Relaxed point defects in TiW3 (Fm-3m)

Each is one defect in a periodic cell, named by the atoms that it adds and removes. Nearby atoms may have rearranged, and its site needn't be the most stable one. Unless it was free, the lattice is the bulk crystal's, which may come from another functional.

Ta in place of one Ti atom (TaTi15W48), relaxed in r2SCAN:
64
Lattice="-6.3196 6.3196 -6.3196 6.3196 6.3196 -6.3196 6.3196 -6.3196 -6.3196" pbc="T T T"
W 4.737 4.735 -17.371
W 3.164 3.162 -15.798
Ti 6.323 3.157 -15.793
Ti 3.159 6.322 -15.793
W 1.591 1.589 -14.225
W 4.745 1.582 -14.217
W 7.902 1.582 -14.217
W 1.583 4.743 -14.217
W 4.744 4.742 -14.217
W 1.583 7.9 -14.217
Ta 0.005 0.003 -12.637
W 3.177 0.002 -12.638
Ti 6.323 0.002 -12.638
W 9.471 0.002 -12.638
W 0.004 3.175 -12.638
Ti 3.169 3.167 -12.638
W 6.323 3.162 -12.638
Ti 0.003 6.322 -12.638
W 3.163 6.322 -12.638
W 0.004 9.469 -12.638
W 1.591 -1.585 -11.051
W 4.745 -1.577 -11.058
W 7.902 -1.577 -11.058
W -1.583 1.589 -11.051
W 1.592 1.59 -11.051
W 4.745 1.582 -11.058
W 7.902 1.582 -11.058
W -1.576 4.743 -11.058
W 1.583 4.743 -11.058
W 4.744 4.742 -11.059
W -1.576 7.9 -11.058
W 1.583 7.9 -11.058
W 3.164 -3.158 -9.478
Ti 6.323 -3.153 -9.482
W 0.004 0.002 -9.465
Ti 3.169 0.002 -9.473
W 6.323 0.002 -9.478
W -3.156 3.162 -9.478
Ti 0.004 3.166 -9.473
W 3.164 3.162 -9.478
Ti 6.323 3.158 -9.482
Ti -3.151 6.322 -9.483
W 0.004 6.322 -9.478
Ti 3.159 6.322 -9.482
W 4.737 -4.73 -7.905
W 1.583 -1.577 -7.897
W 4.744 -1.577 -7.898
W -1.576 1.582 -7.897
W 1.583 1.582 -7.897
W 4.744 1.581 -7.898
W -4.728 4.735 -7.905
W -1.575 4.742 -7.898
W 1.582 4.742 -7.898
W 4.737 4.735 -7.905
Ti 3.159 -3.153 -6.318
Ti 0.003 0.002 -6.318
W 3.163 0.002 -6.318
Ti -3.151 3.157 -6.318
W 0.004 3.162 -6.318
Ti 3.159 3.158 -6.318
W 1.583 -1.577 -4.74
W -1.576 1.582 -4.74
W 1.583 1.582 -4.74
W 0.004 0.002 -3.171

Ta in place of one W atom (TaTi16W47), relaxed in r2SCAN:
64
Lattice="-6.3196 6.3196 -6.3196 6.3196 6.3196 -6.3196 6.3196 -6.3196 -6.3196" pbc="T T T"
W 6.308 6.306 -15.782
W 1.584 1.582 -14.211
W 4.746 1.584 -14.22
W 7.903 1.582 -14.218
W 1.586 4.744 -14.22
W 4.745 4.743 -14.219
W 1.584 7.902 -14.218
Ti 3.178 3.177 -12.653
Ti 6.327 0.004 -12.636
W 9.48 0.001 -12.639
W 6.327 3.163 -12.639
Ti 0.005 6.325 -12.636
W 3.165 6.326 -12.639
W 0.003 9.478 -12.639
W 1.584 -1.571 -11.058
W 4.746 -1.58 -11.056
W 7.903 -1.578 -11.058
W -1.57 1.582 -11.058
Ta 1.584 1.582 -11.058
W 4.736 1.582 -11.058
W 7.904 1.582 -11.058
W -1.578 4.744 -11.056
W 1.584 4.735 -11.058
W 4.746 4.744 -11.06
W -1.576 7.902 -11.058
W 1.584 7.902 -11.058
Ti 3.178 -0.013 -9.463
W 6.327 0.001 -9.477
Ti 9.48 0.003 -9.479
W -3.16 3.163 -9.477
Ti -0.011 3.177 -9.463
W 3.179 3.178 -9.462
Ti 6.327 3.161 -9.479
W 0.003 6.326 -9.477
Ti 3.162 6.325 -9.479
W -3.155 9.482 -9.482
Ti 0.005 9.478 -9.479
W 1.586 -1.58 -7.896
W 4.745 -1.579 -7.897
W -1.578 1.584 -7.896
W 1.584 1.582 -7.905
W 4.746 1.58 -7.896
W -1.578 4.744 -7.896
W 1.581 4.744 -7.896
W 4.742 4.74 -7.9
Ti 3.16 -3.159 -6.317
W 6.308 -3.142 -6.334
Ti 0.005 0.004 -6.315
W 3.165 0.001 -6.314
Ti -3.157 3.159 -6.317
W 0.003 3.163 -6.314
Ti 3.162 3.161 -6.315
W -3.14 6.306 -6.334
Ti 6.308 6.307 -6.333
W 1.584 -1.578 -4.738
W -1.576 1.582 -4.738
W 1.584 1.582 -4.738
W 4.742 4.74 -4.741
W 0.003 0.001 -3.162
Ti 3.162 0.004 -3.162
W -3.155 3.158 -3.158
Ti 0.005 3.161 -3.162
W 1.581 -1.58 -1.58
W -1.578 1.58 -1.58
